Relaxed structures from a DFT study of the reaction N-H* + WF6 → N-WF5* + HF (first ligand exchange) on β-Si3N4(0001) with 6.0 NH2 and 6.0 NH per nm²

They can include metastable forms and reference structures, such as a clean host or a free molecule. Learned potentials proposed many of the starting structures, and made any amorphous part.

A slab (F6H45N69Si45W), relaxed in r2SCAN+rVV10 with the first 60 atoms held:
166
Lattice="13.1581 0 0 -6.5791 11.3953 0 0 0 25" pbc="T T F"
H 10.907 0.976 6
H 6.859 1.361 6
H 1.971 1.461 6
H 4.328 4.775 6
H 0.28 5.159 6
H 8.55 5.26 6
H -2.251 8.573 6
H 6.859 8.958 6
H 1.971 9.058 6
H 4.546 1.866 6.36
H -0.657 2.727 6.36
H 9.269 3.005 6.359
H -2.033 5.664 6.36
H 5.922 6.525 6.36
H 2.689 6.803 6.359
H 4.546 9.463 6.36
H -0.657 10.323 6.36
H -3.89 10.602 6.359
N 8.772 0 7.197
Si 10.487 0.212 7.197
Si 7.731 1.379 7.197
Si 1.52 2.207 7.197
N -0.203 2.392 7.197
N 4.609 2.426 7.197
N 8.752 2.779 7.197
N 2.193 3.798 7.197
Si 3.908 4.011 7.197
Si 1.152 5.177 7.197
Si 8.099 6.006 7.197
N -1.97 6.225 7.197
N 6.376 6.191 7.197
N 2.173 6.577 7.197
N -4.386 7.597 7.197
Si -2.672 7.809 7.197
Si 7.731 8.975 7.197
Si 1.52 9.804 7.197
N -0.203 9.989 7.197
N 4.609 10.023 7.197
N -4.406 10.375 7.197
N 4.386 0 8.649
N 10.985 1.02 8.649
N 1.97 1.372 8.649
N 6.783 1.406 8.649
Si 5.059 1.591 8.649
Si -1.152 2.42 8.649
Si 9.251 3.586 8.649
N -2.193 3.799 8.649
N 4.406 4.818 8.649
N 0.203 5.205 8.649
N 8.549 5.171 8.649
Si -1.52 5.389 8.649
Si 5.427 6.218 8.649
Si 2.672 7.384 8.649
N 4.386 7.597 8.649
N -2.173 8.617 8.649
N 1.97 8.969 8.649
N 6.782 9.003 8.649
Si 5.059 9.188 8.649
Si -1.152 10.017 8.649
Si -3.908 11.183 8.649
N 8.77 -0.001 10.127
Si 10.49 0.207 10.103
Si 7.738 1.393 10.103
Si 1.505 2.206 10.103
N -0.22 2.39 10.095
N 4.619 2.41 10.096
N 8.76 2.794 10.094
N 2.193 3.797 10.127
Si 3.914 3.995 10.1
Si 1.157 5.184 10.1
Si 8.088 6.007 10.101
N -1.961 6.214 10.094
N 6.362 6.19 10.093
N 2.179 6.589 10.09
N -4.385 7.597 10.127
Si -2.665 7.798 10.103
Si 7.74 8.986 10.103
Si 1.506 9.807 10.094
N -0.219 9.983 10.1
N 4.612 10.01 10.101
N -4.398 10.389 10.096
Si 2.676 7.392 11.542
N 10.969 1.018 11.554
N 1.955 1.376 11.555
N 6.801 1.418 11.557
Si 5.083 1.586 11.559
Si -1.166 2.411 11.557
Si 9.249 3.605 11.556
N -2.191 3.804 11.647
N 4.406 4.801 11.552
N 0.215 5.221 11.553
N 8.532 5.177 11.555
Si -1.505 5.391 11.557
Si 5.419 6.199 11.551
N 4.39 7.592 11.646
N -2.173 8.6 11.56
N 1.961 8.973 11.552
N 6.799 9.006 11.562
Si 5.079 9.183 11.555
Si -1.163 9.998 11.564
Si -3.908 11.201 11.557
N -2.186 11.392 11.655
N -0.156 2.417 12.935
N 4.569 2.457 12.932
N 8.754 2.734 12.935
N 6.425 6.211 12.933
N -2.008 6.26 12.938
N 2.192 6.507 12.932
N 4.573 10.065 12.931
N -4.409 10.331 12.941
Si 10.485 0.242 13.033
Si 7.718 1.382 13.033
Si 1.539 2.206 13.022
Si 3.897 4.019 13.016
Si 1.136 5.149 13.018
Si 8.121 6.001 13.024
Si -2.681 7.827 13.031
Si 7.737 8.962 13.02
Si 1.534 9.848 12.981
N -0.154 9.988 12.956
N 8.775 0.01 13.177
N 2.193 3.797 13.171
N 8.768 7.592 13.176
H 4.189 1.826 13.636
H 9.491 2.711 13.639
H -0.499 3.085 13.626
H -2.382 5.626 13.642
H 2.987 6.376 13.564
H -3.652 10.285 13.625
H 6.029 6.809 13.652
H -0.511 10.632 13.662
H 4.887 9.62 13.785
H 1.778 7.881 14.132
H 3.088 8.805 14.301
N 10.927 1.111 14.445
N 6.725 1.333 14.422
N 2.108 1.39 14.43
N 4.322 4.938 14.415
N 0.148 5.094 14.428
N 8.671 5.181 14.434
N -2.275 8.736 14.437
N 2.071 8.841 14.375
N 6.756 8.966 14.462
H 1.828 0.434 14.588
H 11.896 1.357 14.576
H 6.08 2.085 14.604
H 8.361 4.238 14.61
H 5.299 5.096 14.612
H -0.468 5.878 14.591
H -1.302 8.882 14.665
H 6.5 9.872 14.836
H 7.137 8.409 15.215
H 10.502 0.771 15.297
H 7.098 0.921 15.262
H 2.09 1.931 15.283
H 3.808 4.726 15.258
H 0.662 4.885 15.274
H 8.714 5.727 15.282
H -2.784 8.459 15.266
F 0.506 10.267 15.863
F 0.396 7.874 15.982
F 3.249 10.129 16.153
F 3.065 7.718 16.366
W 1.754 9.048 16.556
F 1.701 10.329 17.91
F 1.458 8.031 18.087

A slab (F6H45N69Si45W), relaxed in r2SCAN+rVV10 with the first 60 atoms held:
166
Lattice="13.1581 0 0 -6.5791 11.3953 0 0 0 25" pbc="T T F"
H 10.907 0.976 6
H 6.859 1.361 6
H 1.971 1.461 6
H 4.328 4.775 6
H 0.28 5.159 6
H 8.55 5.26 6
H -2.251 8.573 6
H 6.859 8.958 6
H 1.971 9.058 6
H 4.546 1.866 6.36
H -0.657 2.727 6.36
H 9.269 3.005 6.359
H -2.033 5.664 6.36
H 5.922 6.525 6.36
H 2.689 6.803 6.359
H 4.546 9.463 6.36
H -0.657 10.323 6.36
H -3.89 10.602 6.359
N 8.772 0 7.197
Si 10.487 0.212 7.197
Si 7.731 1.379 7.197
Si 1.52 2.207 7.197
N -0.203 2.392 7.197
N 4.609 2.426 7.197
N 8.752 2.779 7.197
N 2.193 3.798 7.197
Si 3.908 4.011 7.197
Si 1.152 5.177 7.197
Si 8.099 6.006 7.197
N -1.97 6.225 7.197
N 6.376 6.191 7.197
N 2.173 6.577 7.197
N -4.386 7.597 7.197
Si -2.672 7.809 7.197
Si 7.731 8.975 7.197
Si 1.52 9.804 7.197
N -0.203 9.989 7.197
N 4.609 10.023 7.197
N -4.406 10.375 7.197
N 4.386 0 8.649
N 10.985 1.02 8.649
N 1.97 1.372 8.649
N 6.783 1.406 8.649
Si 5.059 1.591 8.649
Si -1.152 2.42 8.649
Si 9.251 3.586 8.649
N -2.193 3.799 8.649
N 4.406 4.818 8.649
N 0.203 5.205 8.649
N 8.549 5.171 8.649
Si -1.52 5.389 8.649
Si 5.427 6.218 8.649
Si 2.672 7.384 8.649
N 4.386 7.597 8.649
N -2.173 8.617 8.649
N 1.97 8.969 8.649
N 6.782 9.003 8.649
Si 5.059 9.188 8.649
Si -1.152 10.017 8.649
Si -3.908 11.183 8.649
Si 10.488 0.197 10.083
Si 7.734 1.386 10.104
Si 1.509 2.209 10.103
N -0.219 2.393 10.097
N 4.617 2.413 10.093
N 8.767 2.786 10.102
N 2.193 3.798 10.124
Si 3.915 3.999 10.107
Si 1.162 5.187 10.101
Si 8.084 6.006 10.105
N -1.96 6.215 10.093
N 6.358 6.184 10.097
N 2.18 6.593 10.095
N 8.77 7.595 10.123
Si -2.669 7.799 10.102
Si 7.739 8.986 10.105
Si 1.499 9.801 10.102
N -0.223 9.989 10.095
N 4.621 10.013 10.097
N -4.403 10.39 10.093
N 2.193 11.391 10.124
N 10.979 1.017 11.541
Si -1.182 10.011 11.55
N 4.372 0.005 11.637
N 1.931 1.375 11.561
N 6.793 1.402 11.553
Si 5.074 1.586 11.555
Si -1.161 2.424 11.553
Si 9.25 3.607 11.557
N -2.186 3.81 11.642
N 4.402 4.795 11.565
N 0.222 5.217 11.558
N 8.535 5.181 11.566
Si -1.497 5.397 11.553
Si 5.409 6.195 11.559
Si 2.673 7.405 11.55
N 4.389 7.599 11.641
N -2.175 8.6 11.554
N 1.94 8.974 11.562
N 6.803 9.013 11.562
Si 5.091 9.176 11.55
Si -3.924 11.201 11.558
Si 10.415 0.182 12.922
N 4.582 2.456 12.933
N 8.762 2.721 12.938
N 6.412 6.214 12.943
N -2.007 6.264 12.932
N 2.203 6.513 12.937
N -0.187 10.03 12.93
N 4.576 10.061 12.927
N -4.42 10.331 12.937
Si 7.699 1.383 13.037
Si 1.535 2.199 13.036
N -0.187 2.41 12.975
Si 3.897 4.015 13.049
Si 1.153 5.16 13.023
Si 8.105 6.025 13.023
Si -2.677 7.836 13.031
Si 7.721 8.964 13.046
Si 1.494 9.819 13.019
N 8.748 0.005 13.142
N 2.183 3.789 13.165
N -4.378 7.599 13.169
H -0.451 3.189 13.588
H 2.963 6.485 13.618
H 6.063 6.892 13.622
H -3.69 10.335 13.647
H 4.241 1.828 13.658
H -2.275 5.629 13.676
H 4.332 9.442 13.695
H -0.559 10.639 13.654
H 8.921 3.275 13.775
H 1.796 7.909 14.109
H 11.978 1.345 14.271
N 2.083 1.382 14.442
N 0.152 5.103 14.431
N -2.243 8.711 14.445
N 1.899 8.89 14.407
N 11.022 0.991 14.455
N 6.786 1.32 14.476
N 4.343 4.792 14.498
N 8.564 5.158 14.468
N 6.788 8.871 14.467
H 1.768 0.447 14.647
H 5.223 5.271 14.589
H -0.417 5.924 14.592
H 10.437 1.778 14.726
H 6.113 2.026 14.726
H -1.273 8.859 14.679
H 6.018 9.446 14.763
H 7.835 4.572 14.859
H 10.992 0.269 15.197
H 3.67 5.137 15.164
H 8.909 5.757 15.207
H 7.12 8.298 15.226
H 7.207 0.858 15.271
H 2.169 1.945 15.276
H 0.696 4.929 15.268
H -2.791 8.519 15.271
F 4.047 7.771 15.371
F 4.296 10.04 15.792
F 2.162 10.765 16.11
W 2.692 8.927 16.18
F 2.002 7.147 16.264
F 1.214 9.049 17.333
F 3.659 8.634 17.765

A slab (F6H45N69Si45W), relaxed in r2SCAN+rVV10 with the first 60 atoms held:
166
Lattice="13.1581 0 0 -6.5791 11.3953 0 0 0 25" pbc="T T F"
H 10.907 0.976 6
H 6.859 1.361 6
H 1.971 1.461 6
H 4.328 4.775 6
H 0.28 5.159 6
H 8.55 5.26 6
H -2.251 8.573 6
H 6.859 8.958 6
H 1.971 9.058 6
H 4.546 1.866 6.36
H -0.657 2.727 6.36
H 9.269 3.005 6.359
H -2.033 5.664 6.36
H 5.922 6.525 6.36
H 2.689 6.803 6.359
H 4.546 9.463 6.36
H -0.657 10.323 6.36
H -3.89 10.602 6.359
N 8.772 0 7.197
Si 10.487 0.212 7.197
Si 7.731 1.379 7.197
Si 1.52 2.207 7.197
N -0.203 2.392 7.197
N 4.609 2.426 7.197
N 8.752 2.779 7.197
N 2.193 3.798 7.197
Si 3.908 4.011 7.197
Si 1.152 5.177 7.197
Si 8.099 6.006 7.197
N -1.97 6.225 7.197
N 6.376 6.191 7.197
N 2.173 6.577 7.197
N -4.386 7.597 7.197
Si -2.672 7.809 7.197
Si 7.731 8.975 7.197
Si 1.52 9.804 7.197
N -0.203 9.989 7.197
N 4.609 10.023 7.197
N -4.406 10.375 7.197
N 4.386 0 8.649
N 10.985 1.02 8.649
N 1.97 1.372 8.649
N 6.783 1.406 8.649
Si 5.059 1.591 8.649
Si -1.152 2.42 8.649
Si 9.251 3.586 8.649
N -2.193 3.799 8.649
N 4.406 4.818 8.649
N 0.203 5.205 8.649
N 8.549 5.171 8.649
Si -1.52 5.389 8.649
Si 5.427 6.218 8.649
Si 2.672 7.384 8.649
N 4.386 7.597 8.649
N -2.173 8.617 8.649
N 1.97 8.969 8.649
N 6.782 9.003 8.649
Si 5.059 9.188 8.649
Si -1.152 10.017 8.649
Si -3.908 11.183 8.649
Si 10.494 0.202 10.104
Si 7.739 1.391 10.104
Si 1.504 2.211 10.101
N -0.222 2.393 10.096
N 4.62 2.416 10.093
N 8.762 2.791 10.095
N 2.192 3.801 10.127
Si 3.914 3.999 10.102
Si 1.157 5.188 10.103
Si 8.087 6.005 10.103
N -1.959 6.212 10.095
N 6.362 6.188 10.093
N 2.181 6.59 10.094
N -4.384 7.596 10.129
Si -2.665 7.796 10.102
Si 7.74 8.986 10.103
Si 1.505 9.803 10.1
N -0.219 9.987 10.094
N 4.613 10.009 10.096
N -4.401 10.39 10.092
N 2.192 11.391 10.134
Si 2.684 7.39 11.547
Si -1.183 10.016 11.543
N 4.377 0.01 11.635
N 10.985 1.002 11.56
N 1.95 1.385 11.554
N 6.799 1.418 11.559
Si 5.078 1.592 11.555
Si -1.164 2.409 11.561
Si 9.247 3.602 11.56
N 4.411 4.798 11.556
N 0.22 5.234 11.561
N 8.528 5.173 11.557
Si -1.504 5.391 11.562
Si 5.421 6.199 11.555
N 4.394 7.594 11.635
N -2.167 8.602 11.556
N 1.939 8.959 11.57
N 6.799 9.012 11.557
Si 5.083 9.181 11.552
Si -3.921 11.208 11.552
N -2.192 3.802 11.651
N -0.154 2.429 12.937
N 4.578 2.452 12.941
N 8.757 2.72 12.94
N 6.42 6.216 12.939
N -2.019 6.261 12.939
N 4.555 10.046 12.925
N -0.183 10.066 12.929
N -4.413 10.333 12.929
Si 10.485 0.226 13.032
Si 7.723 1.367 13.029
Si 1.54 2.213 13.023
Si 3.909 4.019 13.027
Si 1.149 5.157 13.025
Si 8.114 6.007 13.023
N 2.214 6.518 12.951
Si -2.69 7.833 13.022
Si 7.727 8.968 13.026
Si 1.503 9.841 12.988
N 2.202 3.802 13.173
N 8.767 7.596 13.175
N 2.195 11.384 13.18
H 4.173 1.821 13.632
H 9.506 2.682 13.632
H -0.494 3.097 13.629
H -2.436 5.628 13.623
H 3.019 6.377 13.571
H 6.062 6.877 13.628
H -3.673 10.306 13.628
H -0.496 10.796 13.573
H 4.432 9.43 13.719
H 1.776 7.814 14.04
N 10.922 1.121 14.431
N 6.739 1.261 14.439
N 2.106 1.388 14.428
N 4.329 4.925 14.422
N 0.149 5.111 14.425
N 8.681 5.18 14.426
N -2.285 8.751 14.422
N 6.761 8.914 14.447
H -0.538 5.846 14.524
N 1.635 8.766 14.458
H 1.777 0.447 14.592
H 11.896 1.356 14.551
H 6.085 2.004 14.636
H 8.371 4.232 14.584
H 5.289 5.16 14.613
H -1.357 9.114 14.557
H 6.177 9.693 14.708
H 0.671 8.748 14.784
F 3.947 8.142 15.084
H 10.51 0.781 15.289
H 7.224 0.953 15.271
H 2.083 1.936 15.276
H 3.789 4.778 15.261
H 0.665 4.998 15.288
H 8.668 5.719 15.28
H -2.716 8.476 15.292
H 7.193 8.506 15.262
F 2.68 10.564 16.003
F 2.178 6.941 16.183
W 2.721 8.732 16.39
F 0.933 9.139 16.839
F 4.376 9.3 17.061
F 2.655 8.196 18.167

A slab (F6H45N69Si45W), relaxed in r2SCAN+rVV10 with the first 60 atoms held:
166
Lattice="13.1581 0 0 -6.5791 11.3953 0 0 0 25" pbc="T T F"
H 10.907 0.976 6
H 6.859 1.361 6
H 1.971 1.461 6
H 4.328 4.775 6
H 0.28 5.159 6
H 8.55 5.26 6
H -2.251 8.573 6
H 6.859 8.958 6
H 1.971 9.058 6
H 4.546 1.866 6.36
H -0.657 2.727 6.36
H 9.268 3.005 6.359
H -2.033 5.664 6.36
H 5.922 6.525 6.36
H 2.69 6.803 6.359
H 4.546 9.463 6.36
H -0.657 10.323 6.36
H -3.89 10.602 6.359
N 8.772 0 7.197
Si 10.487 0.212 7.197
Si 7.731 1.378 7.197
Si 1.52 2.207 7.197
N -0.203 2.392 7.197
N 4.609 2.426 7.197
N 8.752 2.779 7.197
N 2.193 3.798 7.197
Si 3.908 4.011 7.197
Si 1.152 5.177 7.197
Si 8.099 6.006 7.197
N -1.97 6.225 7.197
N 6.376 6.19 7.197
N 2.173 6.577 7.197
N -4.386 7.597 7.197
Si -2.672 7.809 7.197
Si 7.731 8.975 7.197
Si 1.52 9.804 7.197
N -0.203 9.989 7.197
N 4.609 10.023 7.197
N -4.406 10.375 7.197
N 4.386 0 8.649
N 10.985 1.02 8.649
N 1.97 1.372 8.649
N 6.782 1.406 8.649
Si 5.059 1.591 8.649
Si -1.152 2.42 8.649
Si 9.251 3.586 8.649
N -2.193 3.798 8.649
N 4.406 4.818 8.649
N 0.203 5.205 8.649
N 8.549 5.171 8.649
Si -1.52 5.39 8.649
Si 5.427 6.218 8.649
Si 2.672 7.384 8.649
N 4.386 7.597 8.649
N -2.173 8.617 8.649
N 1.97 8.969 8.649
N 6.782 9.003 8.649
Si 5.059 9.188 8.649
Si -1.152 10.017 8.649
Si -3.908 11.183 8.649
N 8.772 -0.001 10.127
Si 10.491 0.2 10.104
Si 7.737 1.387 10.102
Si 1.513 2.207 10.104
N -0.216 2.396 10.101
N 4.618 2.412 10.094
N 8.758 2.791 10.093
N 2.193 3.801 10.127
Si 3.916 3.997 10.104
Si 1.161 5.188 10.094
Si 8.082 6.009 10.101
N -1.963 6.214 10.09
N 6.357 6.19 10.096
N 2.176 6.593 10.1
N -4.387 7.598 10.127
Si -2.668 7.801 10.101
Si 7.737 8.989 10.103
Si 1.507 9.804 10.104
N -0.217 9.987 10.094
N 4.617 10.009 10.097
N -4.4 10.391 10.095
Si -1.515 5.382 11.542
N 10.979 1.004 11.562
N 1.976 1.387 11.555
N 6.797 1.418 11.555
Si 5.076 1.583 11.556
Si -1.167 2.405 11.556
Si 9.238 3.603 11.552
N 10.959 3.797 11.646
N 4.406 4.796 11.557
N 0.211 5.21 11.552
N 8.533 5.179 11.552
Si 5.411 6.201 11.559
Si 2.661 7.404 11.564
N -2.165 8.598 11.553
N 1.955 8.978 11.56
N 6.793 9.014 11.556
Si 5.075 9.179 11.557
Si -1.158 10.003 11.558
Si -3.908 11.2 11.557
N -2.189 11.39 11.647
N 4.38 7.593 11.655
N -0.15 2.404 12.931
N 4.57 2.447 12.936
N 8.745 2.726 12.934
N -2.039 6.244 12.932
N 6.422 6.209 12.933
N -0.154 10.003 12.939
N 4.572 10.047 12.942
N -4.407 10.321 12.935
Si 10.472 0.214 13.021
Si 7.716 1.361 13.024
Si 1.546 2.194 13.033
Si 3.917 4.02 13.034
Si 1.183 5.143 12.981
Si 8.111 6.011 13.017
N 2.148 6.535 12.955
Si -2.688 7.837 13.018
Si 7.719 8.959 13.022
Si 1.539 9.803 13.031
N 8.77 0.005 13.176
N 2.2 3.791 13.177
N -4.387 7.598 13.171
H 4.182 1.82 13.639
H -2.55 5.62 13.564
H 6.066 6.853 13.637
H 4.153 9.415 13.624
H -3.657 10.284 13.625
H -0.517 10.643 13.643
H 9.46 2.771 13.653
H 2.882 6.524 13.662
H -0.694 2.348 13.785
H -0.642 5.916 14.134
H -0.494 4.319 14.305
N 6.731 1.295 14.434
N 2.078 1.376 14.444
N 4.369 4.904 14.424
N 0.045 5.183 14.378
N 8.694 5.184 14.416
N -2.242 8.72 14.428
N 6.729 8.875 14.431
N 2.123 8.997 14.438
N 10.967 1.06 14.463
H 1.808 0.412 14.573
H 6.07 2.035 14.612
H 8.341 4.26 14.615
H 5.342 5.087 14.608
H -1.255 8.86 14.592
H 6.041 9.594 14.588
H 1.765 8.081 14.667
H 11.877 0.824 14.838
H 10.292 1.014 15.214
H 7.182 0.98 15.281
H 1.996 1.912 15.297
H 3.823 4.788 15.263
H 8.77 5.737 15.258
H -2.681 8.381 15.273
H 7.208 8.621 15.283
H 2.141 9.577 15.266
F 2.061 5.856 15.856
F 0.024 7.115 15.987
F 0.612 3.527 16.15
F -1.407 4.852 16.377
W 0.392 5.357 16.558
F 1.546 4.782 17.906
F -0.347 6.108 18.092

A slab (F5H44N69Si45W), relaxed in r2SCAN+rVV10 with the first 60 atoms held:
164
Lattice="13.1581 0 0 -6.5791 11.3953 0 0 0 25" pbc="T T F"
H 10.907 0.976 6
H 6.859 1.361 6
H 1.971 1.461 6
H 4.328 4.775 6
H 0.28 5.159 6
H 8.55 5.26 6
H -2.251 8.573 6
H 6.859 8.958 6
H 1.971 9.058 6
H 4.546 1.866 6.36
H -0.657 2.727 6.36
H 9.269 3.005 6.359
H -2.033 5.664 6.36
H 5.922 6.525 6.36
H 2.689 6.803 6.359
H 4.546 9.463 6.36
H -0.657 10.323 6.36
H -3.89 10.602 6.359
N 8.772 0 7.197
Si 10.487 0.212 7.197
Si 7.731 1.379 7.197
Si 1.52 2.207 7.197
N -0.203 2.392 7.197
N 4.609 2.426 7.197
N 8.752 2.779 7.197
N 2.193 3.798 7.197
Si 3.908 4.011 7.197
Si 1.152 5.177 7.197
Si 8.099 6.006 7.197
N -1.97 6.225 7.197
N 6.376 6.191 7.197
N 2.173 6.577 7.197
N -4.386 7.597 7.197
Si -2.672 7.809 7.197
Si 7.731 8.975 7.197
Si 1.52 9.804 7.197
N -0.203 9.989 7.197
N 4.609 10.023 7.197
N -4.406 10.375 7.197
N 4.386 0 8.649
N 10.985 1.02 8.649
N 1.97 1.372 8.649
N 6.783 1.406 8.649
Si 5.059 1.591 8.649
Si -1.152 2.42 8.649
Si 9.251 3.586 8.649
N -2.193 3.799 8.649
N 4.406 4.818 8.649
N 0.203 5.205 8.649
N 8.549 5.171 8.649
Si -1.52 5.389 8.649
Si 5.427 6.218 8.649
Si 2.672 7.384 8.649
N 4.386 7.597 8.649
N -2.173 8.617 8.649
N 1.97 8.969 8.649
N 6.782 9.003 8.649
Si 5.059 9.188 8.649
Si -1.152 10.017 8.649
Si -3.908 11.183 8.649
Si 10.493 0.201 10.106
Si 7.738 1.391 10.105
Si 1.504 2.205 10.103
N -0.219 2.397 10.097
N 4.619 2.418 10.098
N 8.762 2.791 10.095
N 2.19 3.798 10.127
Si 3.912 3.998 10.099
Si 1.154 5.179 10.099
Si 8.092 6.007 10.102
N -1.96 6.214 10.092
N 6.364 6.185 10.091
N 2.192 6.577 10.1
N -4.386 7.599 10.123
Si -2.666 7.801 10.105
Si 7.741 8.99 10.105
Si 1.499 9.811 10.091
N -0.221 9.99 10.093
N 4.617 10.007 10.1
N -4.399 10.395 10.097
N 2.193 11.393 10.121
Si 2.709 7.432 11.502
N 1.943 8.958 11.54
N 4.384 0.009 11.647
N 10.992 0.998 11.561
N 1.956 1.386 11.558
N 6.798 1.423 11.555
Si 5.084 1.59 11.561
Si -1.167 2.405 11.561
Si 9.242 3.6 11.561
N -2.194 3.798 11.648
N 4.385 4.821 11.554
N 0.213 5.237 11.56
N 8.539 5.178 11.553
Si -1.522 5.389 11.556
Si 5.434 6.2 11.555
N 4.405 7.597 11.644
N -2.17 8.603 11.555
N 6.805 9.019 11.561
Si 5.094 9.196 11.565
Si -1.171 10.01 11.556
Si -3.913 11.204 11.562
N -0.15 2.429 12.934
N 4.592 2.468 12.948
N 8.74 2.733 12.941
N 6.433 6.214 12.934
N -2.015 6.257 12.937
N -0.159 10.016 12.924
N 4.563 10.048 12.941
N -4.41 10.338 12.945
Si 10.477 0.226 13.034
Si 7.718 1.364 13.032
Si 1.542 2.211 13.026
Si 3.915 4.023 13.022
Si 1.094 5.105 13.029
Si 8.132 6.012 13.023
N 2.199 6.558 13
Si -2.673 7.837 13.033
Si 7.73 8.967 13.037
Si 1.53 9.828 12.993
N 8.774 0.003 13.124
N 2.202 3.816 13.155
N -4.378 7.604 13.169
H 3.056 6.289 13.536
H 9.476 2.709 13.646
H -2.435 5.629 13.623
H 6.102 6.909 13.606
H 1.806 7.304 13.619
H -3.663 10.311 13.639
H -0.514 10.642 13.645
H 4.228 1.839 13.662
H -0.547 2.986 13.686
H 4.327 9.44 13.72
N 2.111 1.416 14.439
N 4.279 5.012 14.376
N 8.698 5.19 14.426
N -2.237 8.722 14.441
N 1.953 8.92 14.372
N 6.747 8.859 14.437
N 10.883 1.101 14.458
N 6.763 1.245 14.453
N 0.161 5.173 14.451
H -0.547 5.892 14.515
H 1.804 0.471 14.614
H 8.374 4.252 14.605
H 5.231 5.287 14.562
H 11.86 1.226 14.68
H 6.15 1.997 14.724
H -1.262 8.856 14.671
H 6.07 9.558 14.697
H 3.739 4.914 15.223
H 7.228 0.828 15.25
H 10.373 0.783 15.275
H 2.104 1.968 15.285
H 0.692 5.122 15.311
H 8.719 5.739 15.274
H -2.752 8.47 15.273
H 7.168 8.451 15.259
F 4.111 8.906 15.987
F 2.448 6.846 16.077
W 2.227 8.729 16.133
F 2.07 10.595 16.416
F 0.409 8.463 16.545
F 2.537 8.667 18.027

A slab (F5H44N69Si45W), relaxed in r2SCAN+rVV10 with the first 60 atoms held:
164
Lattice="13.1581 0 0 -6.5791 11.3953 0 0 0 25" pbc="T T F"
H 10.907 0.976 6
H 6.859 1.361 6
H 1.971 1.461 6
H 4.328 4.775 6
H 0.28 5.159 6
H 8.55 5.26 6
H -2.251 8.573 6
H 6.859 8.958 6
H 1.971 9.058 6
H 4.546 1.866 6.36
H -0.657 2.727 6.36
H 9.269 3.005 6.359
H -2.033 5.664 6.36
H 5.922 6.525 6.36
H 2.689 6.803 6.359
H 4.546 9.463 6.36
H -0.657 10.323 6.36
H -3.89 10.602 6.359
N 8.772 0 7.197
Si 10.487 0.212 7.197
Si 7.731 1.379 7.197
Si 1.52 2.207 7.197
N -0.203 2.392 7.197
N 4.609 2.426 7.197
N 8.752 2.779 7.197
N 2.193 3.798 7.197
Si 3.908 4.011 7.197
Si 1.152 5.177 7.197
Si 8.099 6.006 7.197
N -1.97 6.225 7.197
N 6.376 6.191 7.197
N 2.173 6.577 7.197
N -4.386 7.597 7.197
Si -2.672 7.809 7.197
Si 7.731 8.975 7.197
Si 1.52 9.804 7.197
N -0.203 9.989 7.197
N 4.609 10.023 7.197
N -4.406 10.375 7.197
N 4.386 0 8.649
N 10.985 1.02 8.649
N 1.97 1.372 8.649
N 6.783 1.406 8.649
Si 5.059 1.591 8.649
Si -1.152 2.42 8.649
Si 9.251 3.586 8.649
N -2.193 3.799 8.649
N 4.406 4.818 8.649
N 0.203 5.205 8.649
N 8.549 5.171 8.649
Si -1.52 5.389 8.649
Si 5.427 6.218 8.649
Si 2.672 7.384 8.649
N 4.386 7.597 8.649
N -2.173 8.617 8.649
N 1.97 8.969 8.649
N 6.782 9.003 8.649
Si 5.059 9.188 8.649
Si -1.152 10.017 8.649
Si -3.908 11.183 8.649
N 8.774 0.001 10.121
Si 10.491 0.191 10.091
Si 7.737 1.39 10.106
Si 1.517 2.209 10.099
N -0.213 2.408 10.1
N 4.613 2.41 10.097
N 8.763 2.793 10.1
N 2.195 3.796 10.127
Si 3.918 3.999 10.103
Si 1.16 5.187 10.099
Si 8.081 6.008 10.105
N -1.959 6.217 10.091
N 6.356 6.187 10.097
N 2.176 6.59 10.098
N 8.77 7.596 10.123
Si -2.669 7.802 10.102
Si 7.735 8.984 10.105
Si 1.505 9.804 10.105
N -0.219 9.991 10.095
N 4.617 10.007 10.093
N -4.402 10.389 10.092
N 11.007 1.002 11.54
Si -1.212 2.428 11.502
N 4.387 0 11.648
N 1.937 1.365 11.56
N 6.797 1.423 11.56
Si 5.08 1.585 11.561
Si 9.227 3.612 11.565
N -2.203 3.814 11.645
N 4.4 4.799 11.559
N 0.211 5.185 11.554
N 8.524 5.182 11.561
Si -1.508 5.405 11.555
Si 5.412 6.202 11.562
Si 2.66 7.406 11.561
N 4.38 7.59 11.647
N -2.175 8.604 11.553
N 1.948 8.974 11.555
N 6.792 9.013 11.555
Si 5.075 9.175 11.556
Si -1.16 10.002 11.561
Si -3.906 11.182 11.557
N 4.551 2.454 12.934
N 8.753 2.726 12.941
N 6.411 6.205 12.946
N -2.019 6.262 12.935
N 2.146 6.542 12.948
N -0.158 10 12.941
N 4.564 10.048 12.924
N -4.411 10.321 12.937
Si 10.46 0.209 12.993
Si 7.724 1.363 13.034
Si 1.61 2.193 13.03
N -0.2 2.424 13.002
Si 3.894 4.029 13.027
Si 1.138 5.178 13.022
Si 8.107 6.009 13.037
Si -2.693 7.835 13.023
Si 7.708 8.96 13.033
Si 1.538 9.8 13.033
N 8.768 -0.001 13.123
N 2.174 3.797 13.155
N 8.762 7.6 13.169
H -0.395 3.302 13.537
H -0.652 1.712 13.622
H -2.456 5.628 13.605
H 6.06 6.866 13.639
H 4.198 9.428 13.645
H -3.658 10.271 13.624
H -0.506 10.649 13.646
H 4.269 1.832 13.687
H 9.397 2.826 13.721
H 2.872 6.541 13.662
N 11.035 1.03 14.372
N 4.298 4.918 14.439
N 0.099 4.998 14.376
N 8.692 5.212 14.437
N -2.265 8.736 14.426
N 6.723 8.895 14.441
H 1.748 0.38 14.519
N 6.764 1.277 14.459
N 2.018 1.352 14.451
N 2.119 9.033 14.453
H 5.27 5.125 14.615
H -0.615 5.685 14.561
H -1.291 8.925 14.606
H 6.17 2.061 14.684
H 8.424 4.276 14.697
H 1.774 8.127 14.725
H 6.12 9.672 14.671
H 0.461 4.588 15.225
H 2.25 9.646 15.249
H 7.297 0.992 15.274
H 1.805 1.84 15.312
H 3.823 4.635 15.285
H 8.833 5.781 15.258
H -2.752 8.48 15.273
H 7.199 8.575 15.273
F 9.945 2.889 15.99
W 11.049 1.352 16.135
F -0.597 2.494 16.099
F 9.514 0.272 16.394
F 5.616 11.312 16.547
F 10.922 1.628 18.03
